Relaxed crystal structures

Ag2MnI4 (I-42m), relaxed in r2SCAN+U:
{"group": "I-42m", "cell": {"a": 6.525, "c": 12.467}, "sites": [["Ag", "4d", 0, 0.5, 0.25], ["Mn", "2a", 0, 0, 0], ["I", "8i", 0.2518, 0.2518, 0.1162]]}

MnWI5 (Ama2), relaxed in r2SCAN+U:
{"group": "Ama2", "cell": {"a": 6.854, "b": 7.356, "c": 25.895}, "sites": [["W", "4a", 0, 0, 0], ["Mn", "4a", 0, 0, 0.7364], ["I", "4b", 0.25, 0.3055, -0.0002], ["I", "4b", 0.25, 0.8441, 0.0749], ["I", "4b", 0.25, 0.8452, 0.925], ["I", "4b", 0.25, 0.2959, 0.1784], ["I", "4b", 0.25, 0.7134, 0.2922]]}

MnNbI5 (Ama2), relaxed in r2SCAN+U:
{"group": "Ama2", "cell": {"a": 6.625, "b": 7.373, "c": 25.952}, "sites": [["Nb", "4a", 0, 0, 0], ["Mn", "4a", 0, 0, 0.7397], ["I", "4b", 0.25, 0.3173, -0.0001], ["I", "4b", 0.25, 0.8423, 0.0774], ["I", "4b", 0.25, 0.8408, 0.923], ["I", "4b", 0.25, 0.2933, 0.1809], ["I", "4b", 0.25, 0.7152, 0.2965]]}
